Relaxed surfaces of HfSn2S6 (P-31m)

Miller indices refer to the conventional cell with roughly a = 6.3 Å, c = 5.9 Å. A slab's termination, or an adsorbate's site, needn't be the most stable one. Unless it was free, the lattice is the bulk crystal's, which may come from another functional.

A (0001) slab (3 Hf, 18 S and 6 Sn atoms), relaxed in r2SCAN+rVV10:
27
Lattice="6.3451 0 0 -3.1726 5.495 0 0 0 29.8874" pbc="T T F"
S 4.222 0 7.495
S 1.061 1.838 7.495
S -2.111 3.657 7.495
Hf 0 0 8.951
Sn 3.173 1.832 8.952
Sn 0 3.663 8.952
S 2.117 0 10.409
S -1.058 1.833 10.409
S 2.114 3.662 10.409
S 4.228 0 13.486
S 1.059 1.834 13.486
S -2.114 3.661 13.486
Hf 0 0 14.944
Sn 3.173 1.832 14.944
Sn 0 3.663 14.944
S 2.118 0 16.401
S -1.059 1.834 16.401
S 2.114 3.661 16.401
S 4.229 0 19.478
S 1.058 1.833 19.478
S -2.114 3.662 19.478
Hf 0 0 20.936
Sn 3.173 1.832 20.936
Sn 0 3.663 20.936
S 2.123 0 22.392
S -1.061 1.838 22.392
S 2.111 3.657 22.392
